Relaxed structures from a DFT study of an N vacancy near the interface of pseudomorphic Al0.5Ga0.5N on GaN(0001)

They can include metastable forms and reference structures, such as a clean host or a free molecule. Learned potentials proposed many of the starting structures, and made any amorphous part.

A periodic cell (Al40Ga120N159, net moment 1 μB), relaxed in r2SCAN:
319
Lattice="12.7344 0 0 0 11.0283 0 0 0 25.6158" pbc="T T T"
N 3.17 1.839 0.689
N 6.356 1.834 0.73
N 9.538 1.828 0.677
N 12.724 1.819 0.713
N 1.572 4.583 0.677
N 4.756 4.589 0.737
N 7.94 4.589 0.679
N 11.121 4.594 0.712
N 3.17 7.342 0.738
N 6.356 7.348 0.683
N 9.543 7.347 0.726
N 12.731 7.338 0.689
N 1.585 10.102 0.73
N 4.762 10.106 0.686
N 7.952 10.105 0.727
N 11.135 10.093 0.681
Ga 1.588 0.914 1.35
Ga 4.755 0.915 1.346
Ga 7.952 0.917 1.349
Ga 11.124 0.902 1.331
Ga 9.528 3.666 1.33
Ga 12.712 3.662 1.312
Ga 7.944 6.425 1.338
Ga 11.14 6.431 1.348
Ga 6.352 9.185 1.34
Ga 12.723 9.174 1.345
Ga 3.152 3.674 1.353
Ga 6.357 3.674 1.351
Ga 1.576 6.407 1.355
Ga 4.773 6.432 1.354
Ga 3.179 9.185 1.354
Ga 9.547 9.186 1.35
N 12.668 3.635 3.248
N 1.588 0.914 3.304
N 4.752 0.925 3.308
N 7.946 0.916 3.303
N 11.121 0.892 3.289
N 3.138 3.69 3.329
N 6.347 3.676 3.304
N 9.521 3.665 3.288
N 1.586 6.385 3.332
N 4.775 6.434 3.305
N 7.951 6.429 3.297
N 11.143 6.429 3.303
N -0.001 9.167 3.307
N 3.178 9.181 3.307
N 6.355 9.192 3.3
N 9.544 9.182 3.304
Ga 6.354 1.838 3.935
Ga 9.541 1.829 3.93
Ga 12.712 1.811 3.913
Ga 4.756 4.599 3.937
Ga 7.942 4.592 3.935
Ga 11.111 4.586 3.912
Ga 3.18 7.34 3.939
Ga 9.548 7.345 3.932
Ga 6.365 7.355 3.938
Ga 1.588 10.102 3.936
Ga 4.765 10.114 3.941
Ga 7.953 10.106 3.933
Ga 11.14 10.089 3.938
Ga 3.165 1.853 3.957
Ga 1.492 4.533 3.985
Ga 0.009 7.327 3.956
N 6.367 1.848 5.892
N 9.554 1.83 5.887
N 12.727 1.818 5.869
N 3.158 1.931 5.915
N 4.801 4.619 5.888
N 7.967 4.598 5.891
N 11.134 4.596 5.868
N 0.073 7.29 5.915
N 9.573 7.35 5.89
N 3.22 7.378 5.89
N 6.388 7.372 5.894
N 1.602 10.12 5.893
N 4.774 10.146 5.897
N 7.968 10.113 5.891
N 11.163 10.084 5.894
Ga 0.046 3.695 6.395
Ga 1.595 0.937 6.523
Ga 7.957 0.921 6.525
Ga 11.144 0.905 6.521
Ga 4.759 0.966 6.53
Ga 6.375 3.682 6.529
Ga 9.557 3.669 6.521
Ga 7.976 6.438 6.524
Ga 11.169 6.427 6.522
Ga 4.802 6.452 6.529
Ga 0.031 9.162 6.528
Ga 3.192 9.208 6.531
Ga 6.369 9.211 6.526
Ga 9.559 9.186 6.526
Ga 3.153 3.823 6.562
Ga 1.709 6.347 6.567
N 0.037 3.696 8.403
N 1.601 0.924 8.48
N 4.781 0.931 8.484
N 7.964 0.925 8.483
N 11.152 0.925 8.475
N 3.199 3.684 8.517
N 6.379 3.684 8.487
N 9.565 3.679 8.475
N 1.606 6.448 8.521
N 4.79 6.444 8.489
N 7.971 6.439 8.48
N 11.154 6.439 8.479
N 0.01 9.193 8.481
N 3.193 9.199 8.489
N 6.375 9.2 8.482
N 9.559 9.195 8.484
Ga 3.191 1.844 9.118
Ga 6.373 1.846 9.12
Ga 9.56 1.843 9.111
Ga 0.011 1.858 9.086
Ga 1.605 4.605 9.126
Ga 4.792 4.607 9.13
Ga 7.975 4.602 9.114
Ga 11.168 4.595 9.086
Ga 0.008 7.36 9.119
Ga 3.202 7.365 9.132
Ga 6.383 7.362 9.117
Ga 9.562 7.355 9.116
Ga 1.598 10.115 9.119
Ga 4.785 10.121 9.116
Ga 7.967 10.115 9.118
Ga 11.154 10.116 9.111
N 0.004 1.849 11.054
N 3.192 1.843 11.075
N 6.372 1.842 11.078
N 9.559 1.843 11.066
N 1.598 4.6 11.078
N 4.784 4.601 11.086
N 7.971 4.601 11.069
N 11.154 4.594 11.054
N 0.007 7.359 11.075
N 3.192 7.358 11.087
N 6.379 7.36 11.073
N 9.557 7.354 11.075
N 1.595 10.114 11.077
N 4.785 10.117 11.072
N 7.964 10.113 11.076
N 11.152 10.116 11.067
Ga 1.595 0.928 11.698
Ga 4.779 0.923 11.717
Ga 7.968 0.924 11.703
Ga 11.15 0.925 11.704
Ga 0.007 3.68 11.704
Ga 3.189 3.679 11.715
Ga 6.379 3.682 11.706
Ga 9.561 3.68 11.705
Ga 1.596 6.438 11.715
Ga 4.787 6.441 11.711
Ga 7.966 6.437 11.714
Ga 11.152 6.433 11.698
Ga 0.003 9.194 11.715
Ga 3.192 9.2 11.707
Ga 6.372 9.195 11.716
Ga 9.56 9.195 11.701
N 1.625 0.942 13.654
N 4.748 0.904 13.683
N 7.995 0.94 13.657
N 11.117 0.905 13.674
N 0.035 3.697 13.657
N 3.157 3.661 13.682
N 6.404 3.697 13.659
N 9.526 3.662 13.675
N 1.565 6.418 13.682
N 7.933 6.418 13.681
N 4.812 6.456 13.663
N 11.178 6.452 13.653
N 3.219 9.214 13.66
N 6.34 9.176 13.682
N 9.587 9.211 13.655
N 12.707 9.175 13.681
Ga 0.004 1.841 14.274
Al 3.186 1.841 14.262
Ga 6.373 1.841 14.275
Al 9.556 1.841 14.259
Al 1.596 4.598 14.262
Ga 4.781 4.598 14.276
Al 7.965 4.598 14.261
Ga 11.147 4.598 14.274
Al 0.003 7.354 14.261
Ga 3.188 7.357 14.276
Al 6.373 7.356 14.265
Ga 9.557 7.355 14.273
Ga 1.596 10.114 14.274
Al 4.78 10.113 14.265
Ga 7.965 10.113 14.274
Al 11.146 10.113 14.26
N 3.151 1.819 16.158
N 9.519 1.82 16.155
N 0.03 1.856 16.233
N 6.398 1.856 16.234
N 1.559 4.577 16.158
N 4.806 4.613 16.235
N 7.928 4.577 16.157
N 11.173 4.613 16.233
N 6.336 7.334 16.16
N 12.702 7.334 16.157
N 3.214 7.371 16.235
N 9.582 7.37 16.232
N 1.622 10.128 16.233
N 4.744 10.091 16.16
N 7.99 10.127 16.233
N 11.11 10.092 16.156
Al 1.596 0.922 16.799
Ga 4.768 0.915 16.804
Al 7.964 0.923 16.798
Ga 11.135 0.915 16.803
Al 0.005 3.679 16.799
Ga 3.176 3.672 16.803
Al 6.373 3.68 16.799
Ga 9.544 3.672 16.803
Ga 1.584 6.429 16.803
Al 4.78 6.437 16.799
Ga 7.953 6.429 16.803
Al 11.148 6.437 16.798
Al 3.188 9.194 16.799
Ga 6.36 9.187 16.805
Al 9.556 9.194 16.797
Ga 12.727 9.187 16.802
N 1.625 0.938 18.693
N 7.991 0.938 18.692
N 0.033 3.695 18.693
N 6.399 3.695 18.693
N 4.808 6.452 18.694
N 11.175 6.452 18.692
N 3.216 9.21 18.694
N 9.583 9.209 18.692
N 4.741 0.899 18.763
N 11.108 0.899 18.762
N 3.149 3.656 18.763
N 9.516 3.656 18.763
N 1.558 6.413 18.763
N 7.924 6.413 18.763
N 6.333 9.171 18.764
N 12.7 9.17 18.762
Ga 0.005 1.841 19.333
Al 3.177 1.834 19.332
Ga 6.372 1.841 19.333
Al 9.543 1.834 19.331
Al 1.585 4.591 19.332
Ga 4.78 4.599 19.334
Al 7.951 4.591 19.332
Ga 11.147 4.598 19.332
Al 6.36 7.348 19.334
Al 12.728 7.348 19.331
Ga 3.189 7.355 19.334
Ga 9.556 7.355 19.333
Ga 1.597 10.112 19.334
Al 4.768 10.105 19.334
Ga 7.964 10.112 19.333
Al 11.136 10.104 19.331
N 3.143 1.814 21.224
N 9.509 1.813 21.223
N 1.55 4.571 21.225
N 7.916 4.572 21.224
N 6.325 7.329 21.226
N 12.694 7.328 21.223
N 4.734 10.086 21.227
N 11.102 10.084 21.224
N 0.026 1.852 21.295
N 6.392 1.853 21.296
N 4.8 4.611 21.296
N 11.168 4.61 21.294
N 3.21 7.367 21.296
N 9.576 7.367 21.294
N 1.618 10.123 21.296
N 7.985 10.124 21.295
Al 1.592 0.917 21.865
Ga 4.76 0.911 21.866
Al 7.956 0.918 21.865
Ga 11.127 0.909 21.861
Ga 3.169 3.667 21.864
Al 6.364 3.676 21.867
Ga 9.534 3.667 21.861
Al 12.732 3.675 21.864
Ga 1.577 6.425 21.864
Al 4.773 6.432 21.869
Ga 7.944 6.425 21.864
Al 11.142 6.434 21.864
Al 3.183 9.188 21.868
Ga 6.352 9.182 21.866
Al 9.549 9.189 21.865
Ga 12.72 9.181 21.865
N 1.623 0.933 23.759
N 4.731 0.895 23.826
N 7.984 0.935 23.76
N 11.098 0.89 23.819
N 0.025 3.69 23.758
N 3.139 3.651 23.823
N 6.39 3.693 23.762
N 9.504 3.65 23.819
N 1.55 6.407 23.823
N 4.802 6.449 23.765
N 7.916 6.409 23.823
N 11.172 6.452 23.758
N 3.212 9.204 23.765
N 6.324 9.167 23.825
N 9.578 9.206 23.76
N 12.694 9.163 23.825
Al 3.172 1.834 24.403
Ga 6.362 1.836 24.393
Al 9.538 1.83 24.395
Ga 12.73 1.829 24.381
Al 1.579 4.588 24.395
Ga 4.768 4.592 24.397
Al 7.944 4.589 24.397
Ga 11.133 4.595 24.38
Ga 3.178 7.348 24.398
Al 6.356 7.346 24.4
Al 12.726 7.343 24.403
Ga 9.547 7.35 24.39
Ga 1.589 10.106 24.394
Al 4.764 10.104 24.403
Ga 7.956 10.107 24.391
Al 11.133 10.099 24.398

A periodic cell (Al40Ga120N159, charge +1), relaxed in r2SCAN:
319
Lattice="12.7344 0 0 0 11.0283 0 0 0 25.6158" pbc="T T T"
N 0.001 1.84 0.733
N 3.181 1.838 0.687
N 6.368 1.839 0.729
N 9.548 1.837 0.683
N 1.589 4.594 0.689
N 4.776 4.596 0.732
N 7.956 4.594 0.683
N 11.144 4.596 0.732
N 3.184 7.353 0.732
N 6.365 7.352 0.682
N 9.551 7.354 0.727
N 12.732 7.35 0.686
N 1.593 10.11 0.729
N 4.772 10.108 0.683
N 7.96 10.11 0.727
N 11.14 10.108 0.683
Ga 1.596 0.919 1.343
Ga 4.772 0.914 1.332
Ga 7.963 0.921 1.345
Ga 11.134 0.914 1.332
Ga 0.001 3.677 1.335
Ga 3.181 3.672 1.321
Ga 6.374 3.678 1.345
Ga 9.542 3.672 1.332
Ga 1.586 6.433 1.321
Ga 4.783 6.438 1.343
Ga 7.953 6.431 1.332
Ga 11.143 6.438 1.343
Ga 3.189 9.195 1.344
Ga 6.362 9.188 1.332
Ga 9.554 9.194 1.344
Ga 12.727 9.189 1.332
N 1.593 0.918 3.304
N 4.771 0.919 3.297
N 7.96 0.922 3.303
N 11.142 0.919 3.298
N 0.004 3.679 3.32
N 3.179 3.676 3.311
N 6.367 3.678 3.305
N 9.55 3.675 3.298
N 1.589 6.429 3.311
N 4.778 6.435 3.303
N 7.956 6.432 3.295
N 11.142 6.435 3.303
N 3.184 9.189 3.304
N 6.364 9.191 3.295
N 9.552 9.193 3.303
N 12.732 9.186 3.297
Ga 0 1.827 3.926
Ga 3.183 1.829 3.929
Ga 6.367 1.837 3.928
Ga 9.55 1.838 3.932
Ga 1.593 4.596 3.867
Ga 4.783 4.601 3.926
Ga 7.959 4.597 3.931
Ga 11.132 4.601 3.926
Ga 3.192 7.355 3.926
Ga 6.371 7.356 3.931
Ga 9.546 7.355 3.927
Ga 12.725 7.355 3.929
Ga 1.59 10.105 3.927
Ga 4.777 10.109 3.931
Ga 7.957 10.11 3.928
Ga 11.142 10.109 3.931
N 6.362 1.839 5.887
N 9.554 1.838 5.89
N 0.013 1.853 5.886
N 3.169 1.855 5.888
N 4.755 4.598 5.886
N 7.958 4.596 5.89
N 11.16 4.599 5.886
N 0.008 7.331 5.888
N 3.174 7.332 5.886
N 6.364 7.354 5.889
N 9.552 7.353 5.887
N 1.591 10.107 5.887
N 4.766 10.11 5.89
N 7.958 10.11 5.887
N 11.151 10.108 5.89
Ga 1.591 0.912 6.53
Ga 4.777 0.921 6.528
Ga 7.957 0.918 6.526
Ga 11.14 0.919 6.528
Ga 3.184 3.677 6.529
Ga 6.367 3.672 6.527
Ga 9.549 3.671 6.528
Ga 12.727 3.673 6.532
Ga 1.592 6.43 6.529
Ga 4.781 6.437 6.53
Ga 7.958 6.437 6.526
Ga 11.134 6.437 6.53
Ga 0.004 9.189 6.529
Ga 3.178 9.189 6.529
Ga 6.367 9.194 6.526
Ga 9.549 9.193 6.526
N 1.591 0.915 8.48
N 4.771 0.921 8.477
N 7.958 0.921 8.48
N 11.145 0.92 8.477
N 0.009 3.681 8.471
N 3.172 3.682 8.467
N 6.363 3.676 8.479
N 9.553 3.677 8.477
N 1.591 6.42 8.467
N 4.776 6.433 8.48
N 7.958 6.434 8.478
N 11.14 6.433 8.48
N 0.001 9.185 8.478
N 3.181 9.185 8.48
N 6.366 9.192 8.478
N 9.55 9.191 8.48
Ga 0 1.831 9.121
Ga 3.182 1.833 9.118
Ga 6.366 1.837 9.121
Ga 9.551 1.838 9.119
Ga 1.592 4.595 9.136
Ga 4.777 4.599 9.12
Ga 7.959 4.597 9.117
Ga 11.136 4.599 9.121
Ga 3.188 7.351 9.12
Ga 6.37 7.356 9.119
Ga 9.546 7.355 9.122
Ga 12.729 7.352 9.118
Ga 1.59 10.104 9.124
Ga 4.776 10.109 9.118
Ga 7.957 10.11 9.12
Ga 11.143 10.108 9.118
N 3.184 1.842 11.065
N 6.363 1.836 11.074
N 9.553 1.839 11.068
N 12.732 1.839 11.071
N 1.593 4.596 11.074
N 4.77 4.592 11.07
N 7.96 4.596 11.067
N 11.142 4.592 11.071
N 3.178 7.349 11.071
N 0.004 7.351 11.065
N 6.368 7.353 11.069
N 9.548 7.35 11.075
N 1.589 10.108 11.075
N 4.775 10.11 11.068
N 7.956 10.107 11.074
N 11.145 10.11 11.068
Ga 1.593 0.92 11.708
Ga 4.773 0.918 11.718
Ga 7.96 0.919 11.708
Ga 11.139 0.917 11.718
Ga -0.001 3.676 11.713
Ga 3.182 3.674 11.723
Ga 6.368 3.676 11.707
Ga 9.547 3.674 11.718
Ga 1.589 6.433 11.723
Ga 4.776 6.434 11.707
Ga 7.956 6.432 11.719
Ga 11.143 6.434 11.708
Ga 3.184 9.191 11.708
Ga 6.364 9.189 11.718
Ga 9.551 9.191 11.708
Ga 12.732 9.188 11.719
N 1.623 0.937 13.656
N 4.743 0.901 13.68
N 7.99 0.938 13.657
N 11.112 0.901 13.68
N 0.031 3.694 13.659
N 3.152 3.658 13.682
N 6.398 3.695 13.656
N 9.52 3.658 13.679
N 1.56 6.415 13.682
N 7.927 6.415 13.68
N 4.806 6.451 13.656
N 11.174 6.451 13.656
N 3.215 9.208 13.656
N 6.335 9.172 13.68
N 9.582 9.209 13.657
N 12.703 9.171 13.68
Ga 0.001 1.838 14.281
Al 3.183 1.837 14.268
Ga 6.368 1.839 14.279
Al 9.55 1.838 14.266
Al 1.591 4.595 14.269
Ga 4.777 4.596 14.28
Al 7.959 4.595 14.266
Ga 11.143 4.596 14.28
Al -0.001 7.352 14.268
Ga 3.185 7.353 14.281
Al 6.367 7.352 14.266
Ga 9.552 7.353 14.279
Ga 1.593 10.109 14.279
Al 4.775 10.109 14.266
Ga 7.96 10.11 14.279
Al 11.142 10.109 14.266
N 3.15 1.819 16.161
N 9.518 1.819 16.16
N 0.029 1.855 16.236
N 6.396 1.855 16.235
N 1.558 4.576 16.161
N 4.804 4.612 16.236
N 7.925 4.575 16.16
N 11.172 4.612 16.236
N 6.333 7.332 16.16
N 12.701 7.333 16.161
N 3.212 7.369 16.236
N 9.58 7.369 16.235
N 1.621 10.126 16.235
N 4.742 10.09 16.16
N 7.988 10.126 16.235
N 11.109 10.09 16.16
Al 1.596 0.921 16.803
Ga 4.767 0.914 16.807
Al 7.963 0.922 16.802
Ga 11.134 0.914 16.807
Al 0.004 3.678 16.804
Ga 3.175 3.671 16.808
Al 6.371 3.678 16.803
Ga 9.542 3.671 16.807
Ga 1.583 6.428 16.808
Al 4.779 6.436 16.803
Ga 7.95 6.428 16.807
Al 11.146 6.436 16.803
Al 3.187 9.193 16.803
Ga 6.358 9.185 16.807
Al 9.555 9.193 16.802
Ga 12.726 9.185 16.808
N 1.626 0.939 18.697
N 7.993 0.939 18.696
N 0.034 3.696 18.697
N 6.401 3.696 18.696
N 4.809 6.453 18.697
N 11.177 6.453 18.697
N 3.217 9.21 18.697
N 9.585 9.21 18.696
N 4.742 0.9 18.766
N 11.11 0.9 18.766
N 3.151 3.657 18.767
N 9.518 3.657 18.766
N 1.559 6.414 18.767
N 7.926 6.414 18.766
N 6.334 9.171 18.766
N 12.702 9.171 18.767
Ga 0.007 1.842 19.336
Al 3.178 1.835 19.336
Ga 6.374 1.842 19.335
Al 9.546 1.835 19.335
Al 1.587 4.592 19.336
Ga 4.782 4.599 19.336
Al 7.954 4.592 19.335
Ga 11.149 4.599 19.336
Al 6.362 7.349 19.335
Al 12.729 7.349 19.335
Ga 3.19 7.356 19.336
Ga 9.557 7.356 19.335
Ga 1.599 10.113 19.336
Al 4.77 10.106 19.335
Ga 7.966 10.113 19.335
Al 11.137 10.106 19.335
N 3.147 1.817 21.23
N 9.515 1.817 21.228
N 1.556 4.574 21.23
N 7.923 4.574 21.228
N 6.331 7.331 21.228
N 12.698 7.331 21.23
N 4.739 10.088 21.228
N 11.107 10.088 21.228
N 0.031 1.856 21.3
N 6.397 1.856 21.299
N 4.806 4.613 21.3
N 11.173 4.613 21.3
N 3.214 7.37 21.3
N 9.581 7.37 21.299
N 1.622 10.127 21.3
N 7.989 10.127 21.298
Al 1.595 0.921 21.866
Ga 4.766 0.914 21.864
Al 7.962 0.921 21.865
Ga 11.133 0.914 21.864
Al 0.003 3.678 21.866
Ga 3.174 3.671 21.864
Al 6.371 3.678 21.866
Ga 9.541 3.671 21.864
Ga 1.582 6.428 21.864
Al 4.779 6.436 21.866
Ga 7.949 6.428 21.863
Al 11.146 6.436 21.866
Al 3.187 9.193 21.866
Ga 6.358 9.185 21.863
Al 9.554 9.193 21.865
Ga 12.725 9.185 21.864
N 1.627 0.94 23.765
N 4.74 0.899 23.827
N 7.994 0.94 23.763
N 11.108 0.899 23.827
N 0.035 3.697 23.766
N 3.148 3.656 23.83
N 6.402 3.697 23.764
N 9.516 3.656 23.827
N 1.557 6.413 23.829
N 7.924 6.413 23.826
N 4.81 6.454 23.765
N 11.178 6.454 23.765
N 3.219 9.21 23.764
N 6.332 9.171 23.825
N 9.586 9.211 23.762
N 12.699 9.17 23.827
Ga 0.003 1.84 24.387
Al 3.181 1.835 24.396
Ga 6.372 1.84 24.387
Al 9.547 1.836 24.396
Al 1.588 4.593 24.395
Ga 4.781 4.598 24.387
Al 7.956 4.594 24.396
Ga 11.145 4.598 24.387
Ga 3.188 7.355 24.386
Al 6.365 7.351 24.395
Ga 9.554 7.356 24.386
Al 12.73 7.351 24.396
Ga 1.596 10.111 24.387
Al 4.773 10.107 24.396
Ga 7.963 10.112 24.387
Al 11.139 10.107 24.396

A periodic cell (Al40Ga120N159, charge +2, net moment 1 μB), relaxed in r2SCAN:
319
Lattice="12.7344 0 0 0 11.0283 0 0 0 25.6158" pbc="T T T"
N 0 1.832 0.725
N 3.183 1.829 0.679
N 6.369 1.839 0.725
N 9.548 1.837 0.68
N 1.59 4.594 0.701
N 4.784 4.599 0.724
N 7.957 4.595 0.679
N 11.137 4.599 0.724
N 3.191 7.358 0.724
N 6.366 7.352 0.678
N 9.551 7.354 0.724
N 12.726 7.356 0.679
N 1.593 10.109 0.725
N 4.775 10.108 0.679
N 7.96 10.111 0.724
N 11.139 10.108 0.679
Ga 1.596 0.917 1.332
Ga 4.778 0.912 1.321
Ga 7.963 0.92 1.336
Ga 11.129 0.912 1.321
Ga 3.201 3.661 1.281
Ga 6.379 3.676 1.334
Ga 9.538 3.671 1.322
Ga 12.716 3.666 1.295
Ga 4.787 6.44 1.332
Ga 7.954 6.431 1.323
Ga 11.14 6.44 1.332
Ga 1.586 6.456 1.281
Ga 3.192 9.2 1.334
Ga 6.365 9.187 1.323
Ga 9.552 9.193 1.335
Ga 12.726 9.194 1.321
N 1.593 0.919 3.3
N 4.773 0.919 3.292
N 7.96 0.92 3.299
N 11.14 0.919 3.293
N 3.195 3.668 3.295
N 6.368 3.676 3.3
N 9.549 3.674 3.292
N 12.724 3.67 3.304
N 1.59 6.447 3.295
N 4.778 6.435 3.299
N 7.957 6.433 3.291
N 11.143 6.435 3.299
N 3.185 9.191 3.3
N 6.365 9.189 3.29
N 9.551 9.191 3.298
N 12.732 9.189 3.293
Ga 1.593 4.596 3.643
Ga 3.185 1.821 3.915
Ga 6.37 1.836 3.92
Ga 9.547 1.837 3.923
Ga 12.732 1.82 3.911
Ga 4.791 4.604 3.911
Ga 7.96 4.599 3.918
Ga 11.125 4.604 3.911
Ga 3.199 7.36 3.911
Ga 6.374 7.357 3.924
Ga 9.543 7.356 3.92
Ga 12.719 7.361 3.915
Ga 1.591 10.105 3.919
Ga 4.782 10.108 3.919
Ga 7.958 10.11 3.921
Ga 11.137 10.108 3.918
N 0.007 1.836 5.879
N 3.174 1.837 5.88
N 6.365 1.84 5.884
N 9.551 1.84 5.886
N 4.77 4.603 5.878
N 7.958 4.602 5.881
N 11.146 4.603 5.878
N 3.187 7.344 5.878
N 12.729 7.344 5.88
N 6.364 7.352 5.885
N 9.552 7.351 5.883
N 1.591 10.109 5.885
N 4.776 10.106 5.881
N 7.958 10.109 5.883
N 11.141 10.105 5.881
Ga 1.59 0.908 6.538
Ga 4.797 0.901 6.529
Ga 7.957 0.913 6.525
Ga 11.119 0.9 6.529
Ga 6.391 3.669 6.529
Ga 9.524 3.669 6.529
Ga 4.788 6.441 6.537
Ga 7.958 6.44 6.527
Ga 11.127 6.44 6.538
Ga 3.19 9.213 6.53
Ga 6.373 9.188 6.526
Ga 9.542 9.188 6.526
Ga 12.726 9.213 6.53
Ga 3.333 3.59 6.587
Ga 12.58 3.587 6.589
Ga 1.591 6.604 6.587
N 1.59 0.915 8.482
N 4.772 0.92 8.475
N 7.957 0.921 8.478
N 11.144 0.92 8.475
N -0.001 3.675 8.484
N 3.181 3.676 8.48
N 6.363 3.677 8.477
N 9.551 3.677 8.475
N 1.591 6.431 8.481
N 4.775 6.433 8.482
N 7.958 6.433 8.476
N 11.139 6.433 8.482
N -0.001 9.187 8.476
N 3.182 9.186 8.478
N 6.366 9.191 8.476
N 9.549 9.191 8.478
Ga 3.182 1.816 9.139
Ga 6.368 1.836 9.128
Ga 9.547 1.837 9.125
Ga 12.733 1.815 9.142
Ga 1.591 4.595 9.129
Ga 4.791 4.606 9.141
Ga 7.959 4.599 9.126
Ga 11.121 4.606 9.142
Ga 3.201 7.358 9.142
Ga 6.374 7.358 9.126
Ga 9.541 7.357 9.128
Ga 12.714 7.36 9.139
Ga 1.589 10.101 9.132
Ga 4.78 10.108 9.126
Ga 7.957 10.11 9.125
Ga 11.137 10.107 9.126
N 3.184 1.84 11.073
N 6.363 1.836 11.074
N 9.552 1.839 11.069
N 12.731 1.837 11.078
N 1.592 4.596 11.062
N 4.77 4.593 11.078
N 7.96 4.596 11.069
N 11.14 4.593 11.078
N 3.179 7.349 11.078
N 0.002 7.352 11.073
N 6.367 7.353 11.07
N 9.547 7.35 11.075
N 1.588 10.107 11.076
N 4.775 10.11 11.069
N 7.955 10.107 11.074
N 11.145 10.11 11.069
Ga 1.592 0.917 11.721
Ga 4.775 0.916 11.728
Ga 7.959 0.918 11.714
Ga 11.136 0.916 11.728
Ga -0.001 3.676 11.72
Ga 3.181 3.674 11.73
Ga 6.37 3.674 11.717
Ga 9.545 3.672 11.728
Ga 1.588 6.432 11.73
Ga 4.779 6.435 11.72
Ga 7.956 6.432 11.726
Ga 11.139 6.435 11.72
Ga 3.184 9.193 11.719
Ga 6.365 9.189 11.726
Ga 9.549 9.191 11.715
Ga 12.73 9.191 11.73
N 1.622 0.937 13.661
N 4.743 0.901 13.683
N 7.99 0.938 13.658
N 11.111 0.901 13.683
N 0.032 3.695 13.659
N 3.151 3.658 13.682
N 6.397 3.694 13.66
N 9.519 3.658 13.683
N 1.56 6.413 13.683
N 7.927 6.415 13.683
N 4.806 6.451 13.661
N 11.174 6.451 13.661
N 3.214 9.208 13.661
N 6.335 9.172 13.682
N 9.582 9.208 13.659
N 12.703 9.171 13.684
Ga 0 1.838 14.288
Al 3.183 1.837 14.275
Ga 6.368 1.838 14.286
Al 9.55 1.837 14.273
Al 1.591 4.594 14.276
Ga 4.777 4.596 14.288
Al 7.958 4.595 14.273
Ga 11.143 4.596 14.288
Al -0.001 7.352 14.275
Ga 3.184 7.353 14.288
Al 6.367 7.353 14.273
Ga 9.55 7.354 14.286
Ga 1.592 10.109 14.288
Al 4.775 10.109 14.274
Ga 7.96 10.11 14.285
Al 11.141 10.109 14.274
N 3.15 1.819 16.164
N 9.517 1.819 16.163
N 0.029 1.855 16.239
N 6.396 1.855 16.238
N 1.558 4.575 16.165
N 4.804 4.612 16.239
N 7.925 4.575 16.163
N 11.172 4.612 16.239
N 6.333 7.332 16.163
N 12.701 7.332 16.164
N 3.212 7.369 16.239
N 9.58 7.369 16.238
N 1.621 10.126 16.24
N 4.741 10.09 16.163
N 7.988 10.126 16.237
N 11.109 10.09 16.163
Al 1.596 0.922 16.808
Ga 4.767 0.914 16.812
Al 7.963 0.921 16.806
Ga 11.133 0.914 16.812
Al 0.004 3.679 16.809
Ga 3.175 3.671 16.814
Al 6.371 3.678 16.807
Ga 9.542 3.671 16.812
Ga 1.583 6.428 16.814
Al 4.779 6.436 16.808
Ga 7.95 6.428 16.811
Al 11.146 6.435 16.808
Al 3.188 9.193 16.808
Ga 6.359 9.185 16.811
Al 9.554 9.193 16.806
Ga 12.725 9.185 16.812
N 1.626 0.939 18.701
N 7.993 0.939 18.698
N 0.035 3.696 18.701
N 6.401 3.696 18.699
N 4.809 6.453 18.7
N 11.177 6.453 18.7
N 3.218 9.21 18.7
N 9.585 9.21 18.698
N 4.742 0.9 18.769
N 11.11 0.9 18.769
N 3.151 3.658 18.771
N 9.518 3.658 18.769
N 1.559 6.414 18.771
N 7.926 6.414 18.768
N 6.335 9.171 18.768
N 12.702 9.171 18.77
Ga 0.006 1.842 19.338
Al 3.179 1.835 19.337
Ga 6.374 1.842 19.335
Al 9.545 1.835 19.335
Al 1.587 4.592 19.338
Ga 4.782 4.599 19.337
Al 7.954 4.593 19.335
Ga 11.149 4.599 19.337
Al 6.362 7.35 19.335
Al 12.729 7.349 19.337
Ga 3.19 7.356 19.337
Ga 9.557 7.357 19.335
Ga 1.599 10.113 19.336
Al 4.771 10.106 19.335
Ga 7.966 10.113 19.335
Al 11.137 10.106 19.335
N 3.148 1.818 21.232
N 9.514 1.817 21.229
N 1.556 4.574 21.235
N 7.923 4.574 21.229
N 6.331 7.332 21.229
N 12.699 7.331 21.232
N 4.74 10.088 21.229
N 11.106 10.088 21.229
N 0.03 1.857 21.302
N 6.398 1.856 21.299
N 4.806 4.613 21.302
N 11.173 4.613 21.302
N 3.214 7.37 21.302
N 9.581 7.37 21.299
N 1.622 10.127 21.3
N 7.99 10.127 21.299
Al 1.595 0.921 21.861
Ga 4.768 0.913 21.859
Al 7.963 0.921 21.862
Ga 11.132 0.913 21.859
Al 0.003 3.678 21.865
Ga 3.175 3.671 21.862
Al 6.372 3.678 21.861
Ga 9.54 3.67 21.858
Ga 1.583 6.428 21.862
Al 4.78 6.436 21.861
Ga 7.95 6.428 21.859
Al 11.145 6.436 21.861
Al 3.188 9.194 21.861
Ga 6.359 9.185 21.859
Al 9.554 9.193 21.862
Ga 12.725 9.186 21.859
N 1.627 0.938 23.763
N 4.742 0.898 23.825
N 7.994 0.94 23.761
N 11.107 0.899 23.825
N 0.035 3.697 23.77
N 3.149 3.656 23.834
N 6.404 3.696 23.762
N 9.515 3.656 23.825
N 1.557 6.413 23.834
N 7.924 6.413 23.824
N 4.812 6.455 23.762
N 11.176 6.455 23.762
N 3.22 9.212 23.762
N 6.333 9.171 23.824
N 9.586 9.211 23.761
N 12.699 9.172 23.825
Ga 0.002 1.835 24.373
Al 3.183 1.831 24.384
Ga 6.373 1.84 24.379
Al 9.546 1.836 24.389
Al 1.589 4.594 24.388
Ga 4.786 4.6 24.373
Al 7.956 4.595 24.388
Ga 11.14 4.6 24.372
Ga 3.193 7.358 24.373
Al 6.367 7.352 24.388
Ga 9.552 7.357 24.378
Al 12.727 7.354 24.383
Ga 1.596 10.11 24.378
Al 4.775 10.108 24.388
Ga 7.963 10.112 24.379
Al 11.137 10.107 24.388
